Relaxed point defects in TeSe (P3121)

Each is one defect in a periodic cell, named by the atoms that it adds and removes. Nearby atoms may have rearranged, and its site needn't be the most stable one. Unless it was free, the lattice is the bulk crystal's, which may come from another functional.

One interstitial Se atom (Se28Te27, charge -1, atomic moments summing to 0.7 μB), relaxed in r2SCAN+rVV10:
55
Lattice="-13.1171 0 0 -6.5586 -11.3597 0 -6.5586 3.7866 10.9767" pbc="T T T"
Te -9.321 -8.627 0.05
Te -9.365 -1.303 0.077
Te -0.748 -1.186 0.078
Te -4.968 -1.069 0.064
Te -5.44 -8.614 0.155
Se -13.391 -6.818 1.811
Se -15.781 -3.029 1.85
Se -11.444 -3.021 1.841
Se -6.972 -2.972 1.839
Se -11.419 -10.6 1.917
Se -9.222 -6.716 1.863
Se -18.228 -6.64 1.862
Se -9.233 0.524 1.936
Se -13.668 0.655 1.926
Te -16.424 -7.542 3.558
Te -14.046 -3.839 3.622
Te -9.687 -3.769 3.666
Te -5.237 -3.758 3.664
Te -11.855 -0.086 3.713
Te -11.78 -7.558 3.75
Te -7.566 -7.497 3.754
Te -7.43 -0.157 3.799
Te -2.994 0.076 3.753
Se -13.582 -8.373 5.495
Se -17.997 -8.339 5.492
Se -15.74 -4.617 5.482
Se -20.111 -4.541 5.492
Se -11.342 -4.517 5.527
Se -17.894 -0.734 5.531
Se -13.795 -0.67 5.459
Se -9.276 -0.866 5.558
Se -9.294 -8.225 5.657
Te -11.703 -2.436 7.065
Te -15.848 -2.685 7.242
Te -18.089 -6.476 7.34
Te -20.212 -2.646 7.288
Te -9.389 1.072 7.338
Te -13.84 1.196 7.336
Te -13.726 -6.525 7.362
Te -18.136 1.09 7.37
Te -22.377 -6.45 7.586
Se -18.432 -3.526 8.921
Se -10.158 -3.305 9.025
Se -14.342 -3.745 9.117
Se -16.546 -0.016 9.141
Se -12.192 0.065 9.088
Se -16.543 -7.553 9.183
Se -7.875 0.013 9.174
Se -20.825 -7.783 9.281
Se -12.246 -7.578 9.258
Se -22.432 -5.011 10.866
Te -9.543 -1.159 10.882
Te -13.703 -1.023 10.949
Te -19.696 -4.885 10.954
Te -18.108 -1.104 10.972

One interstitial Se atom (Se28Te27, charge -3, atomic moments summing to 0.6 μB), relaxed in r2SCAN+rVV10:
55
Lattice="-13.1171 0 0 -6.5586 -11.3597 0 -6.5586 3.7866 10.9767" pbc="T T T"
Te -3.08 -5.008 0.048
Te -7.175 -4.815 0.028
Te -13.807 -1.281 0.11
Te -4.928 -1.174 0.059
Te -9.216 -1.469 0.152
Se -20.004 -10.631 1.751
Se -11.49 -10.643 1.81
Se -13.454 -6.922 1.823
Se -18.024 -6.717 1.896
Se -9.178 -6.694 1.857
Se -11.448 -3.059 1.854
Se -9.269 0.45 1.931
Se -15.822 -3.141 1.973
Se -6.78 -3 1.959
Te -16.324 -7.652 3.628
Te -3.021 0.196 3.594
Te -7.434 -7.441 3.698
Te -14.022 -3.91 3.716
Te -9.69 -3.804 3.671
Te -11.857 -0.052 3.715
Te -11.82 -7.578 3.792
Te -18.251 -3.833 3.806
Te -7.464 -0.157 3.758
Se -4.8 -0.664 5.331
Se -13.894 -0.531 5.368
Se -17.986 -8.341 5.522
Se -11.338 -4.553 5.542
Se -7.016 -4.508 5.537
Se -13.487 -8.312 5.608
Se -22.312 -8.17 5.638
Se -15.601 -4.609 5.649
Se -9.254 -0.854 5.567
Te -11.807 -2.404 6.976
Te -16.059 -2.467 7.136
Te -5.283 1.261 7.142
Te -20.261 -2.566 7.288
Te -13.917 1.255 7.332
Te -18.092 -6.485 7.379
Te -9.404 1.074 7.367
Te -22.373 -6.53 7.721
Te -13.208 -6.149 8.168
Se -18.472 -3.522 8.904
Se -10.335 -3.297 8.944
Se -14.481 -3.325 9.021
Se -16.693 -0.031 9.047
Se -12.278 0.029 9.064
Se -16.537 -7.547 9.196
Se -7.954 -0.029 9.233
Se -25.103 -8.099 9.361
Se -20.741 -7.879 9.358
Te -12.216 -4.752 10.542
Se -22.591 -5.174 10.635
Te -19.828 -4.891 10.892
Te -18.136 -1.123 10.916
Te -15.866 -4.724 10.964
